Relaxed structures: Fm-3m Pd(100) on Fd-3m ZnAl2O4(110)

6 cells of Pd(100) on 1 of ZnAl2O4(110), with [011] along [1-10]; the film is strained by +3.4% and −2.5% in the plane and −0.6% along its normal. The learned potential PET-MAD placed the film on the substrate, for up to three pairs of terminations. DFT then relaxed up to 6 Å on each side of the interface, with the rest of the substrate held and the rest of the film rigid, and the same atoms of each slab alone.

The strained slab of Fm-3m Pd(100) alone (Pd36), relaxed in r2SCAN+rVV10:
36
Lattice="5.7 0 0 0 8.0611 0 0 0 23.04" pbc="T T F"
Pd 1.423 1.931 6.74
Pd 4.274 1.929 6.74
Pd 1.42 4.618 6.739
Pd 4.269 4.616 6.739
Pd 1.426 7.305 6.739
Pd 4.278 7.303 6.738
Pd 2.848 0.585 8.645
Pd 5.698 0.585 8.646
Pd 2.845 3.272 8.645
Pd 5.695 3.273 8.646
Pd 2.847 5.959 8.646
Pd 5.696 5.959 8.645
Pd 1.421 1.929 10.563
Pd 4.271 1.928 10.563
Pd 1.419 4.616 10.563
Pd 4.269 4.615 10.564
Pd 1.422 7.303 10.563
Pd 4.272 7.302 10.563
Pd 2.846 0.584 12.479
Pd 5.696 0.584 12.479
Pd 2.846 3.271 12.479
Pd 5.696 3.271 12.479
Pd 2.846 5.958 12.479
Pd 5.696 5.958 12.479
Pd 1.421 1.927 14.396
Pd 4.271 1.927 14.396
Pd 1.421 4.614 14.396
Pd 4.271 4.614 14.396
Pd 1.421 7.301 14.396
Pd 4.271 7.301 14.396
Pd 2.847 0.584 16.302
Pd 5.697 0.584 16.302
Pd 2.847 3.27 16.302
Pd 5.697 3.27 16.302
Pd 2.847 5.957 16.302
Pd 5.697 5.957 16.302
